Relaxed point defects in TbCuSeS (P21/c)

Each is one defect in a periodic cell, named by the atoms that it adds and removes. Nearby atoms may have rearranged, and its site needn't be the most stable one. Unless it was free, the lattice is the bulk crystal's, which may come from another functional.

One S vacancy (Cu12S11Se12Tb12, charge +2), loosely relaxed in r2SCAN:
47
Lattice="6.3371 7.1715 0.0503 7.0768 0 -6.8903 -5.5974 7.1715 -6.991" pbc="T T T"
Tb 3.246 7.349 -12.333
Se 6.935 13.584 -12.316
Se 1.932 9.926 -11.926
Tb 5.631 11.158 -11.671
Cu 0.614 8.326 -10.684
Cu 6.954 8.302 -10.675
S 4.755 8.821 -10.531
S 3.756 5.504 -10.38
S 3.776 12.696 -10.369
Cu 1.548 5.988 -10.126
Tb 3.007 10.457 -8.986
Se 6.562 4.419 -8.854
Se 6.644 11.514 -8.851
Tb 9.419 10.455 -8.823
Tb -1.127 6.736 -8.453
Se 1.549 7.924 -8.451
Tb 5.144 6.915 -8.415
Se 7.917 7.953 -8.406
Cu 0.565 9.727 -7.311
Cu 6.596 2.437 -7.198
Cu 6.609 9.551 -7.166
S 4.389 9.114 -6.959
S 4.404 1.894 -6.885
S 9.829 5.01 -6.868
S 3.437 5.235 -6.899
S 3.416 12.406 -6.916
Cu 1.195 12.006 -6.667
Cu 1.216 4.726 -6.626
Cu 7.574 4.729 -6.596
Se -0.137 6.429 -5.528
Tb 2.646 7.469 -5.479
Tb 9.013 7.416 -5.393
Se 6.297 6.36 -5.338
Se 1.215 2.773 -4.992
Tb -1.531 3.863 -4.974
Se 1.113 9.934 -5.035
Tb 4.821 3.856 -4.886
Cu 6.264 8.349 -3.671
S 3.015 5.584 -3.464
S 4.046 8.821 -3.462
S 4.01 1.656 -3.301
Cu 0.782 6.051 -3.214
Cu 7.184 6.125 -3.022
Tb 2.118 3.417 -2.173
Se 5.87 4.393 -1.935
Se 0.986 0.859 -1.41
Tb 4.424 6.875 -1.449

One S vacancy (Cu12S11Se12Tb12, charge -2), loosely relaxed in r2SCAN:
47
Lattice="6.3371 7.1715 0.0503 7.0768 0 -6.8903 -5.5974 7.1715 -6.991" pbc="T T T"
Tb 3.353 7.411 -12.287
Se 7.043 13.568 -12.268
Se 1.967 9.985 -11.876
Tb 5.554 11.103 -11.778
Cu 6.942 8.236 -10.739
Cu 0.666 8.345 -10.675
S 4.755 8.815 -10.43
S 3.7 12.725 -10.376
S 3.795 5.47 -10.342
Cu 1.625 6.152 -9.951
Se 6.802 4.296 -8.984
Tb 9.266 10.442 -8.926
Tb 2.948 10.469 -8.95
Se 0.316 11.604 -8.875
Se 6.561 11.636 -8.882
Tb 5.249 6.782 -8.41
Tb -1.381 6.982 -8.392
Se 7.902 7.969 -8.437
Se 1.346 8.089 -8.315
Cu 6.727 2.429 -7.222
Cu -0.508 9.596 -7.156
Cu 6.554 9.593 -7.24
S 4.47 1.968 -6.979
S 3.353 5.215 -6.961
S 4.35 9.052 -7.001
S 3.41 12.32 -6.853
S 9.881 5.294 -6.841
Cu 7.688 4.692 -6.721
Cu 1.186 4.627 -6.608
Cu 1.17 11.842 -6.614
Se 6.227 6.275 -5.75
Se -0.124 6.342 -5.478
Tb 2.611 7.462 -5.521
Tb 8.865 7.43 -5.393
Se 1.126 2.687 -5.012
Tb -1.506 3.789 -4.955
Tb 4.847 3.883 -5.003
Se 1.127 9.918 -5.001
Cu 6.105 8.08 -3.939
S 4.053 1.682 -3.508
S 3.14 5.557 -3.493
S 4.002 8.806 -3.5
Cu 0.932 6.029 -3.218
Cu 7.246 6.34 -2.767
Tb 2.66 3.394 -1.837
Tb 4.641 6.967 -1.499
Se 1.389 0.92 -1.093

One S vacancy (Cu12S11Se12Tb12, charge +1, atomic moments summing to 0.5 μB), loosely relaxed in r2SCAN:
47
Lattice="6.3371 7.1715 0.0503 7.0768 0 -6.8903 -5.5974 7.1715 -6.991" pbc="T T T"
Tb 3.309 7.384 -12.384
Se 6.968 13.564 -12.32
Se 1.948 9.932 -11.935
Tb 5.585 11.084 -11.767
Cu 0.633 8.311 -10.713
Cu 6.957 8.301 -10.673
S 4.748 8.806 -10.482
S 3.779 5.504 -10.381
S 3.781 12.689 -10.37
Cu 1.574 6.016 -10.112
Tb 2.986 10.453 -8.956
Se 6.628 4.402 -8.862
Tb 9.363 10.462 -8.857
Se 6.621 11.555 -8.857
Tb -1.173 6.827 -8.433
Tb 5.175 6.894 -8.41
Se 1.508 7.974 -8.433
Se 7.9 7.967 -8.393
Cu 0.275 9.682 -7.264
Cu 6.604 2.443 -7.205
Cu 6.597 9.588 -7.167
S 4.401 1.914 -6.912
S 9.812 5.13 -6.863
S 3.444 5.237 -6.917
S 4.385 9.097 -6.945
S 3.42 12.385 -6.913
Cu 1.201 11.94 -6.655
Cu 1.229 4.722 -6.636
Cu 7.57 4.734 -6.595
Se -0.11 6.391 -5.482
Tb 2.638 7.461 -5.477
Tb 8.999 7.434 -5.401
Se 6.283 6.364 -5.347
Se 1.219 2.78 -4.977
Tb -1.519 3.856 -4.968
Se 1.144 9.927 -5.02
Tb 4.828 3.854 -4.912
Cu 6.259 8.341 -3.684
S 3.046 5.563 -3.462
S 4.041 8.814 -3.46
S 4.024 1.65 -3.393
Cu 0.83 6.048 -3.192
Cu 7.184 6.106 -3.038
Tb 2.26 3.391 -2.051
Se 5.855 4.385 -1.913
Se 0.966 0.843 -1.434
Tb 4.454 6.89 -1.443

One Se vacancy (Cu12S12Se11Tb12, charge +2), relaxed in r2SCAN:
47
Lattice="6.3371 7.1715 0.0503 7.0768 0 -6.8903 -5.5974 7.1715 -6.991" pbc="T T T"
Tb 3.536 7.318 -12.383
Se 7.127 13.703 -12.363
Tb 5.611 11.076 -11.803
Cu 6.883 8.328 -10.661
Cu 0.527 8.07 -10.601
S 3.775 5.468 -10.355
S 4.639 8.898 -10.426
S 3.825 12.654 -10.357
Cu 1.574 5.887 -10.133
Se 6.603 4.461 -8.91
Se 0.382 11.486 -8.93
Tb 9.315 10.437 -8.817
Tb 3.106 10.501 -8.779
Se 6.592 11.536 -8.819
Se 1.605 8.01 -8.486
Tb -1.153 6.885 -8.377
Tb 5.025 6.928 -8.389
Se 7.791 7.948 -8.391
Cu 6.279 2.346 -8.024
Cu 7.694 5.628 -7.172
Cu 0.274 9.594 -7.216
Cu 6.568 9.604 -7.151
S 4.411 1.94 -6.868
S 3.353 5.259 -6.91
S -1.965 9.126 -6.925
S 3.464 12.358 -6.856
S 9.865 5.238 -6.834
S 4.386 9.073 -6.819
Cu 1.167 4.715 -6.597
Cu 1.226 11.895 -6.636
Se -0.135 6.397 -5.432
Tb 2.613 7.465 -5.407
Se 6.283 6.204 -5.342
Tb 9.056 7.458 -5.302
Se 1.215 2.749 -4.959
Tb -1.492 3.837 -4.892
Tb 4.602 3.932 -4.925
Se 1.181 9.96 -4.936
Cu 6.251 8.239 -3.747
S 4.059 1.693 -3.408
S 3.041 5.522 -3.398
S 4.045 8.787 -3.379
Cu 0.867 6.074 -3.214
Cu 7.234 6.01 -3.117
Tb 2.244 3.306 -1.924
Se 0.905 0.752 -1.493
Tb 4.517 6.778 -1.412

One Se vacancy (Cu12S12Se11Tb12, charge -2), loosely relaxed in r2SCAN:
47
Lattice="6.3371 7.1715 0.0503 7.0768 0 -6.8903 -5.5974 7.1715 -6.991" pbc="T T T"
Tb 3.259 7.587 -12.457
Se 6.928 13.49 -12.355
Tb 5.523 11.046 -11.93
Cu 0.901 8.569 -10.935
Cu 6.887 8.325 -10.721
S 4.666 8.874 -10.46
S 3.747 5.579 -10.425
S 3.774 12.62 -10.388
Cu 1.546 6.14 -10.159
Se 6.553 4.455 -9.011
Tb 2.961 10.437 -8.909
Tb 9.433 10.532 -8.862
Se 6.678 11.573 -8.896
Se 1.553 7.953 -8.469
Se 7.906 8.007 -8.47
Tb -1.157 6.884 -8.448
Tb 5.195 6.873 -8.447
Cu 0.264 9.635 -7.299
Cu 6.604 9.621 -7.224
S -1.946 9.115 -7.012
S 4.412 1.928 -6.897
S 3.481 5.246 -6.915
S 9.696 5.264 -6.877
S 4.402 9.092 -6.944
S 3.412 12.43 -6.913
Cu 1.268 4.702 -6.663
Cu 1.213 11.898 -6.633
Cu 6.752 2.226 -6.345
Cu 7.636 4.426 -6.329
Se -0.05 6.404 -5.558
Tb 2.642 7.44 -5.468
Se 6.336 6.307 -5.427
Tb 9.019 7.451 -5.391
Se 1.193 2.748 -5
Se 1.164 9.932 -5.018
Tb 4.927 3.815 -4.866
Tb -1.5 3.919 -4.948
Cu 6.2 8.286 -3.739
S 3.017 5.523 -3.461
S 3.999 8.831 -3.493
S 4.047 1.593 -3.424
Cu 0.785 6.07 -3.228
Cu 7.187 6.063 -3.098
Se 5.877 4.394 -1.958
Tb 2.116 3.312 -1.923
Se 0.689 0.842 -1.446
Tb 4.377 6.902 -1.449

One Se vacancy (Cu12S12Se11Tb12, charge +1, atomic moments summing to 0.5 μB), loosely relaxed in r2SCAN:
47
Lattice="6.3371 7.1715 0.0503 7.0768 0 -6.8903 -5.5974 7.1715 -6.991" pbc="T T T"
Tb 3.359 7.413 -12.38
Se 7.001 13.601 -12.291
Tb 5.588 11.051 -11.807
Cu 6.89 8.269 -10.691
Cu 0.775 8.396 -10.738
S 3.745 5.494 -10.378
S 4.66 8.86 -10.419
S 3.799 12.629 -10.35
Cu 1.557 6.053 -10.051
Se 6.599 4.433 -8.929
Se 0.323 11.514 -8.896
Tb 3.03 10.47 -8.826
Tb 9.313 10.465 -8.838
Se 6.624 11.551 -8.811
Tb -1.163 6.878 -8.384
Tb 5.035 6.918 -8.405
Se 7.794 7.949 -8.411
Se 1.567 7.987 -8.424
Cu 6.34 2.386 -7.838
Cu 7.686 5.626 -7.188
Cu 0.225 9.602 -7.215
Cu 6.573 9.609 -7.154
S 4.385 1.933 -6.888
S 3.428 5.21 -6.889
S 9.846 5.22 -6.856
S -2.002 9.116 -6.928
S 4.382 9.091 -6.855
S 3.415 12.394 -6.858
Cu 1.234 4.675 -6.566
Cu 1.191 11.887 -6.597
Se 6.302 6.243 -5.356
Se -0.097 6.352 -5.444
Tb 2.638 7.433 -5.435
Tb 9.098 7.437 -5.285
Se 1.21 2.716 -4.944
Tb -1.515 3.853 -4.931
Tb 4.79 3.854 -4.881
Se 1.17 9.932 -4.939
Cu 6.22 8.23 -3.751
S 4.12 1.648 -3.39
S 3.089 5.493 -3.423
S 4.022 8.794 -3.414
Cu 0.908 6.038 -3.216
Cu 7.198 5.971 -3.131
Tb 2.265 3.294 -1.969
Se 0.872 0.755 -1.497
Tb 4.483 6.811 -1.411

One Se vacancy (Cu12S12Se11Tb12, charge -1, atomic moments summing to 0.6 μB), loosely relaxed in r2SCAN:
47
Lattice="6.3371 7.1715 0.0503 7.0768 0 -6.8903 -5.5974 7.1715 -6.991" pbc="T T T"
Tb 3.319 7.541 -12.455
Se 6.955 13.539 -12.376
Tb 5.547 11.055 -11.91
Cu 0.818 8.541 -10.963
Cu 6.898 8.333 -10.715
S 4.673 8.884 -10.453
S 3.766 5.567 -10.421
S 3.783 12.644 -10.393
Cu 1.559 6.119 -10.171
Se 6.578 4.43 -8.93
Tb 3.01 10.486 -8.872
Tb 9.409 10.522 -8.869
Se 6.666 11.584 -8.894
Se 1.557 8.008 -8.556
Tb -1.142 6.901 -8.464
Se 7.897 7.997 -8.467
Tb 5.186 6.884 -8.437
Cu 0.266 9.636 -7.3
Cu 6.606 9.619 -7.217
S -1.946 9.115 -7.01
S 4.386 1.924 -6.913
S 9.709 5.222 -6.868
S 3.44 5.269 -6.927
S 4.406 9.095 -6.917
S 3.434 12.431 -6.904
Cu 1.235 4.719 -6.662
Cu 1.222 11.905 -6.637
Cu 6.709 2.142 -6.346
Cu 7.621 4.394 -6.331
Se -0.066 6.418 -5.538
Tb 2.639 7.454 -5.455
Se 6.328 6.284 -5.415
Tb 8.995 7.445 -5.405
Se 1.196 2.757 -4.996
Se 1.174 9.943 -5.02
Tb 4.832 3.847 -4.905
Tb -1.486 3.909 -4.925
Cu 6.214 8.29 -3.736
S 4.053 1.616 -3.456
S 3.008 5.522 -3.452
S 4.01 8.817 -3.48
Cu 0.769 6.041 -3.223
Cu 7.191 6.064 -3.098
Tb 2.152 3.302 -1.954
Se 5.89 4.4 -1.954
Tb 4.389 6.894 -1.451
Se 0.713 0.851 -1.445

One Tb vacancy (Cu12S12Se12Tb11, charge -3), relaxed in r2SCAN:
47
Lattice="6.3371 7.1715 0.0503 7.0768 0 -6.8903 -5.5974 7.1715 -6.991" pbc="T T T"
Se 6.833 13.483 -12.319
Se 1.921 9.934 -11.904
Tb 5.469 10.965 -11.882
Cu 0.626 8.237 -10.772
Cu 6.948 8.307 -10.683
S 3.827 5.437 -10.361
S 3.798 12.699 -10.359
S 4.774 8.842 -10.349
Cu 1.669 6.024 -10.248
Se 6.658 4.397 -8.853
Tb 3.034 10.445 -8.919
Tb 9.331 10.531 -8.862
Se 6.659 11.632 -8.832
Se 1.519 7.971 -8.452
Tb 5.144 6.907 -8.449
Se 7.873 7.994 -8.388
Tb -1.267 6.917 -8.304
Cu 0.257 9.694 -7.289
Cu 6.541 9.686 -7.235
Cu 6.617 2.382 -7.143
S -1.93 9.179 -7.006
S 3.441 12.304 -6.956
S 4.379 1.959 -6.922
S 3.474 5.236 -6.872
S 9.739 5.237 -6.894
S 4.369 9.056 -6.898
Cu 1.266 4.716 -6.614
Cu 1.218 12.013 -6.633
Cu 7.563 4.651 -6.543
Tb 2.615 7.451 -5.46
Se -0.07 6.347 -5.432
Se 6.297 6.388 -5.412
Tb 9.033 7.422 -5.392
Se 1.172 2.763 -4.995
Tb -1.584 3.886 -4.98
Se 1.161 9.953 -4.982
Tb 4.902 3.853 -4.861
Cu 6.216 8.311 -3.702
S 4.018 1.653 -3.446
S 3.078 5.54 -3.422
S 3.993 8.814 -3.445
Cu 0.868 6.073 -3.144
Cu 7.196 6.051 -3.129
Tb 2.271 3.298 -1.979
Se 5.904 4.41 -1.957
Se 0.836 0.815 -1.552
Tb 4.492 6.894 -1.391

One Cu vacancy (Cu11S12Se12Tb12, charge -1), loosely relaxed in r2SCAN:
47
Lattice="6.3371 7.1715 0.0503 7.0768 0 -6.8903 -5.5974 7.1715 -6.991" pbc="T T T"
Tb 3.339 7.477 -12.402
Se 6.986 13.541 -12.318
Tb 5.504 11.037 -11.9
Cu 0.661 8.342 -10.732
Cu 6.951 8.297 -10.667
S 3.783 5.558 -10.367
S 4.747 8.818 -10.398
S 3.815 12.692 -10.377
Cu 1.574 6.059 -10.102
Se 6.622 4.405 -8.891
Tb 3.004 10.486 -8.939
Tb 9.35 10.498 -8.869
Se 0.316 11.568 -8.909
Se 6.633 11.571 -8.848
Tb -1.165 6.899 -8.434
Tb 5.209 6.875 -8.356
Se 1.557 7.972 -8.434
Se 7.89 7.986 -8.396
Cu 0.255 9.632 -7.251
Cu 6.576 2.497 -7.248
Cu 6.579 9.626 -7.189
S -1.959 9.097 -6.981
S 4.371 1.932 -6.92
S 3.443 5.239 -6.903
S 9.802 5.252 -6.902
S 4.377 9.11 -6.921
S 3.441 12.413 -6.89
Cu 1.245 4.694 -6.616
Cu 1.225 11.907 -6.628
Se 6.278 6.35 -5.397
Se -0.053 6.38 -5.448
Tb 8.96 7.388 -5.433
Tb 2.66 7.457 -5.441
Se 1.191 2.742 -4.978
Se 7.512 2.783 -4.99
Se 1.163 9.951 -4.975
Tb -1.488 3.876 -4.885
Tb 4.849 3.856 -4.909
Cu 6.171 8.218 -3.798
S 4.018 1.64 -3.463
S 3.069 5.526 -3.443
S 3.991 8.821 -3.447
Cu 0.86 6.045 -3.149
Cu 7.206 6.026 -3.136
Tb 2.229 3.354 -1.952
Se 0.809 0.81 -1.523
Tb 4.449 6.881 -1.422

One interstitial S atom (Cu12S13Se12Tb12, charge -2), relaxed in r2SCAN:
49
Lattice="6.3371 7.1715 0.0503 7.0768 0 -6.8903 -5.5974 7.1715 -6.991" pbc="T T T"
Tb 3.385 7.442 -12.432
Se 7.051 13.517 -12.364
Se 1.909 9.948 -11.863
Tb 5.592 11.093 -11.88
Cu 0.569 8.292 -10.762
Cu 6.97 8.264 -10.845
S 4.787 8.867 -10.465
S 3.848 5.573 -10.418
S 3.793 12.706 -10.424
Cu 1.656 6.11 -10.139
Se 6.616 11.615 -9.07
Tb 3.053 10.521 -8.946
Se 0.316 11.489 -8.912
Tb 9.496 10.495 -8.811
Se 6.569 4.444 -8.695
Se 7.928 7.946 -8.595
Tb -1.207 6.901 -8.49
Tb 5.256 7.019 -8.469
Se 1.555 8.017 -8.5
Cu 6.534 9.682 -7.416
Cu 6.862 2.39 -7.228
Cu 0.281 9.617 -7.24
S 3.553 5.527 -7.076
S 4.699 1.815 -7.018
Cu 1.232 5.063 -6.959
S -1.908 9.108 -6.955
S 4.435 9.152 -6.911
S 3.501 12.361 -6.907
S 9.736 5.297 -6.805
Cu 1.28 11.88 -6.677
S 2.16 3.041 -6.46
Cu 7.573 4.699 -6.472
Se -0.086 6.281 -5.466
Tb 2.641 7.444 -5.465
Tb 8.766 7.713 -5.482
Se 6.224 6.349 -5.339
Tb 4.666 3.819 -5.157
Se 1.231 9.958 -5.01
Tb -1.561 3.78 -4.864
Se 0.824 2.614 -4.109
S 3.992 1.677 -3.53
S 3.043 5.424 -3.504
Cu 5.943 7.967 -3.471
S 3.872 8.711 -3.404
Cu 0.832 5.964 -3.186
Cu 7.206 5.939 -3.122
Tb 2.285 3.318 -1.895
Se 0.994 0.643 -1.377
Tb 4.469 6.739 -1.378

One interstitial S atom (Cu12S13Se12Tb12, charge -1, atomic moments summing to 0.7 μB), relaxed in r2SCAN:
49
Lattice="6.3371 7.1715 0.0503 7.0768 0 -6.8903 -5.5974 7.1715 -6.991" pbc="T T T"
Tb 3.373 7.451 -12.437
Se 7.032 13.537 -12.366
Se 1.915 9.941 -11.86
Tb 5.614 11.071 -11.864
Cu 6.987 8.245 -10.83
Cu 0.56 8.311 -10.736
S 4.797 8.838 -10.463
S 3.796 5.545 -10.389
S 3.803 12.7 -10.424
Cu 1.609 6.1 -10.151
Tb 3.041 10.495 -8.963
Se 6.608 11.597 -9.031
Se 0.309 11.506 -8.935
Tb 9.405 10.455 -8.763
Se 6.614 4.453 -8.652
Se 7.936 7.938 -8.579
Tb -1.197 6.914 -8.476
Tb 5.246 6.979 -8.456
Se 1.553 7.999 -8.486
Cu 6.546 9.666 -7.432
Cu 0.278 9.622 -7.252
Cu 6.827 2.392 -7.218
S 3.539 5.444 -7.052
S 4.653 1.841 -7.01
S 3.45 12.4 -6.959
Cu 1.255 4.995 -6.925
S -1.91 9.11 -6.944
S 4.428 9.139 -6.931
S 9.799 5.284 -6.83
Cu 1.251 11.884 -6.681
Cu 7.632 4.682 -6.462
S 2.062 2.919 -6.215
Se -0.094 6.267 -5.485
Tb 2.647 7.429 -5.465
Tb 8.926 7.523 -5.475
Se 6.281 6.372 -5.395
Tb 4.711 3.818 -5.102
Se 1.243 9.956 -5.016
Tb -1.728 3.833 -4.947
Se 0.741 2.862 -4.112
Cu 6.047 8.038 -3.666
S 3.97 1.681 -3.511
S 3.073 5.459 -3.494
S 3.919 8.752 -3.416
Cu 0.853 5.967 -3.204
Cu 7.202 5.96 -3.136
Tb 2.334 3.347 -1.879
Se 0.969 0.704 -1.449
Tb 4.518 6.808 -1.44

One interstitial Se atom (Cu12S12Se13Tb12, charge -2), loosely relaxed in r2SCAN:
49
Lattice="6.3371 7.1715 0.0503 7.0768 0 -6.8903 -5.5974 7.1715 -6.991" pbc="T T T"
Tb 3.174 7.736 -12.302
Se 6.941 13.604 -12.162
Tb 5.555 11.036 -11.795
Se 1.944 10.089 -11.059
Cu 6.934 8.27 -10.674
Cu 0.565 8.257 -10.554
S 3.655 5.534 -10.302
S 4.761 8.829 -10.326
S 3.908 12.623 -10.288
Cu 1.52 6.096 -9.884
Se 6.66 4.729 -9.197
Tb 9.164 10.444 -8.794
Se 6.524 11.58 -8.749
Tb 3.096 10.591 -8.612
Se 0.253 11.62 -8.594
Tb 5.062 6.907 -8.394
Se 7.736 7.941 -8.41
Tb -1.213 6.959 -8.335
Se 1.598 7.982 -8.236
Cu 0.204 9.635 -7.17
Cu 6.57 9.631 -7.173
Se 7.021 2.401 -6.886
S 3.404 5.181 -6.885
S -2.029 9.136 -6.894
S 3.917 1.809 -6.793
S 9.793 5.295 -6.772
S 4.401 9.095 -6.753
S 3.389 12.607 -6.753
Cu 1.226 4.657 -6.513
Cu 1.229 11.984 -6.435
Cu 7.826 4.501 -6.101
Se 6.22 6.221 -5.567
Se -0.066 6.429 -5.507
Tb 2.639 7.398 -5.43
Tb 8.842 7.403 -5.164
Tb 4.905 3.639 -5.042
Se 1.072 2.777 -4.935
Tb -1.563 3.993 -4.864
Se 1.174 9.956 -4.911
Cu 5.979 8.07 -4.056
S 3.244 5.502 -3.378
S 4.012 1.714 -3.341
Cu 7.129 5.588 -3.317
Cu 1.131 6.179 -3.28
S 3.879 8.838 -3.339
Cu -0.726 2.419 -2.216
Se 7.39 7.693 -2.1
Tb 2.157 3.351 -1.868
Tb 4.576 7.005 -1.237

One interstitial Se atom (Cu12S12Se13Tb12, charge -1, atomic moments summing to 0.8 μB), loosely relaxed in r2SCAN:
49
Lattice="6.3371 7.1715 0.0503 7.0768 0 -6.8903 -5.5974 7.1715 -6.991" pbc="T T T"
Tb 3.246 7.667 -12.266
Se 6.951 13.635 -12.185
Tb 5.579 11.065 -11.78
Se 1.864 10.111 -11.098
Cu 6.945 8.287 -10.665
Cu 0.536 8.254 -10.543
S 3.658 5.546 -10.299
S 4.767 8.859 -10.314
S 3.876 12.685 -10.3
Cu 1.503 6.081 -9.911
Se 6.63 4.675 -9.146
Tb 9.169 10.459 -8.805
Se 6.511 11.577 -8.753
Tb 3.104 10.594 -8.644
Se 0.249 11.609 -8.609
Tb 5.05 6.906 -8.386
Se 7.76 7.918 -8.394
Tb -1.19 6.963 -8.318
Se 1.6 7.991 -8.257
Cu 0.23 9.642 -7.157
Cu 6.571 9.616 -7.169
S 3.382 5.196 -6.881
S -1.991 9.137 -6.883
S 4.031 1.851 -6.843
Se 7.248 2.402 -6.842
S 9.805 5.288 -6.783
S 4.393 9.098 -6.758
S 3.39 12.59 -6.762
Cu 1.207 4.661 -6.521
Cu 1.221 11.99 -6.44
Cu 7.831 4.555 -6.102
Se 6.21 6.225 -5.561
Se -0.084 6.425 -5.492
Tb 2.608 7.419 -5.437
Tb 8.856 7.442 -5.287
Tb 4.825 3.693 -4.998
Se 1.077 2.771 -4.933
Tb -1.576 3.988 -4.862
Se 1.185 9.97 -4.897
Cu 6.026 8.064 -4.057
S 3.961 1.686 -3.363
S 3.196 5.492 -3.399
Cu 7.167 5.612 -3.31
Cu 1.066 6.132 -3.288
S 3.899 8.835 -3.347
Cu -0.676 2.36 -2.157
Se 7.244 7.665 -1.979
Tb 2.203 3.338 -1.863
Tb 4.467 6.908 -1.303

One interstitial Tb atom (Cu12S12Se12Tb13, charge +3), loosely relaxed in r2SCAN:
49
Lattice="6.3371 7.1715 0.0503 7.0768 0 -6.8903 -5.5974 7.1715 -6.991" pbc="T T T"
Tb 3.677 7.284 -12.472
Se 7.272 13.233 -12.525
Se 2.29 10.017 -12.127
Tb 5.518 10.967 -11.954
Tb 0.348 8.317 -11.427
Cu 7.031 8.375 -10.67
S 4.824 8.765 -10.454
S 3.83 12.711 -10.539
S 3.833 5.454 -10.42
Cu 1.636 5.961 -10.179
Tb 3.066 10.451 -9.077
Se 6.632 11.481 -8.991
Se 6.527 4.383 -8.873
Tb 9.382 10.462 -8.878
Se 1.459 7.968 -8.762
Cu -0.439 9.511 -8.799
Tb -1.222 6.652 -8.519
Tb 5.178 6.892 -8.429
Se 7.937 7.983 -8.411
Cu 6.528 9.597 -7.285
Cu 6.623 2.477 -7.232
S -1.947 9.087 -7.068
S 3.288 5.317 -7.033
S 4.326 9.055 -7.007
S 3.489 12.274 -7.03
S 9.771 5.281 -6.907
S 4.477 1.897 -6.765
Cu 1.085 4.76 -6.77
Cu 1.337 11.561 -6.842
Cu 7.504 4.797 -6.656
Cu 0.202 8.587 -6.571
Tb 8.746 7.462 -5.57
Se -0.12 6.369 -5.466
Se 6.125 6.361 -5.444
Tb 2.742 7.467 -5.389
Se 1.134 2.842 -5.106
Tb 4.469 4.109 -4.999
Se 1.304 9.953 -5.001
Tb 4.77 10.946 -4.981
Cu 6.287 8.378 -3.732
S 3.667 1.749 -3.447
S 2.932 5.554 -3.4
S 4.075 8.809 -3.413
Cu 7.267 6.125 -3.263
Cu 0.741 6.076 -3.157
Se 5.992 4.495 -2.068
Tb 2.083 3.372 -1.934
Se 0.817 0.758 -1.543
Tb 4.448 6.877 -1.459

One interstitial Tb atom (Cu12S12Se12Tb13, charge +2, atomic moments summing to 0.8 μB), loosely relaxed in r2SCAN:
49
Lattice="6.3371 7.1715 0.0503 7.0768 0 -6.8903 -5.5974 7.1715 -6.991" pbc="T T T"
Tb 3.668 7.279 -12.476
Se 7.243 13.275 -12.539
Se 2.404 10 -12.175
Tb 5.522 10.971 -11.948
Tb 0.377 8.426 -11.433
Cu 7.047 8.378 -10.673
S 3.811 12.685 -10.53
S 3.828 5.453 -10.435
S 4.838 8.754 -10.446
Cu 1.624 5.971 -10.209
Tb 3.058 10.446 -9.083
Se 6.641 11.484 -9.004
Se 6.519 4.379 -8.877
Tb 9.404 10.471 -8.853
Se 1.469 7.963 -8.769
Cu -0.441 9.506 -8.802
Tb -1.225 6.661 -8.543
Tb 5.173 6.886 -8.421
Se 7.927 7.988 -8.403
Cu 6.525 9.599 -7.282
Cu 6.619 2.492 -7.22
S 3.283 5.333 -7.061
S -1.923 9.078 -7.067
S 4.326 9.057 -7.002
S 3.484 12.272 -7.042
S 9.771 5.28 -6.893
S 4.458 1.902 -6.788
Cu 1.086 4.762 -6.779
Cu 1.316 11.587 -6.843
Cu 7.505 4.796 -6.65
Cu 0.237 8.569 -6.584
Tb 8.758 7.455 -5.559
Se -0.12 6.364 -5.472
Se 6.118 6.346 -5.439
Tb 2.753 7.426 -5.374
Se 1.149 2.852 -5.105
Tb 4.399 4.065 -4.961
Se 1.317 9.952 -5.015
Tb 4.764 10.944 -4.982
Cu 6.294 8.376 -3.739
S 3.641 1.686 -3.413
S 2.906 5.581 -3.351
S 4.086 8.813 -3.419
Cu 7.257 6.13 -3.257
Cu 0.718 6.073 -3.146
Se 5.985 4.481 -2.086
Tb 2.098 3.37 -1.93
Se 0.801 0.759 -1.537
Tb 4.444 6.885 -1.43

One interstitial Cu atom (Cu13S12Se12Tb12, charge +1), loosely relaxed in r2SCAN:
49
Lattice="6.3371 7.1715 0.0503 7.0768 0 -6.8903 -5.5974 7.1715 -6.991" pbc="T T T"
Tb 3.366 7.417 -12.414
Se 6.987 13.536 -12.313
Se 1.954 9.932 -11.91
Tb 5.554 11.02 -11.842
Cu 0.707 8.281 -10.685
Cu 6.972 8.26 -10.704
S 3.826 5.463 -10.41
S 4.74 8.794 -10.376
S 3.867 12.658 -10.31
Cu 1.646 6.012 -10.171
Tb 2.946 10.475 -8.924
Se 0.304 11.567 -8.885
Se 6.652 4.37 -8.828
Tb 9.386 10.469 -8.839
Se 6.766 11.709 -8.698
Cu 6.029 9.529 -8.614
Tb 5.121 6.734 -8.433
Tb -1.155 6.901 -8.38
Se 1.575 7.942 -8.402
Se 7.908 7.965 -8.337
Cu 6.611 2.44 -7.193
Cu 0.268 9.616 -7.232
S 4.416 1.915 -6.896
S 3.498 5.228 -6.862
S 9.821 5.24 -6.853
S -1.938 9.095 -6.926
S 4.36 9.078 -6.905
S 3.447 12.376 -6.889
Cu 7.632 4.694 -6.592
Cu 1.227 11.884 -6.61
Cu 1.322 4.689 -6.499
Cu 6.47 8.499 -6.33
Se -0.06 6.35 -5.378
Tb 2.612 7.432 -5.427
Se 6.384 6.299 -5.301
Tb 9.143 7.398 -5.301
Tb -1.473 3.835 -4.954
Se 1.288 2.803 -4.918
Tb 4.846 3.826 -4.865
Se 1.185 9.94 -4.94
Cu 6.261 8.337 -3.656
S 4.101 1.636 -3.39
S 3.078 5.526 -3.412
S 4.043 8.794 -3.449
Cu 0.875 6.063 -3.076
Cu 7.26 6.061 -3.025
Tb 2.31 3.305 -1.96
Se 0.877 0.781 -1.459
Tb 4.476 6.883 -1.432
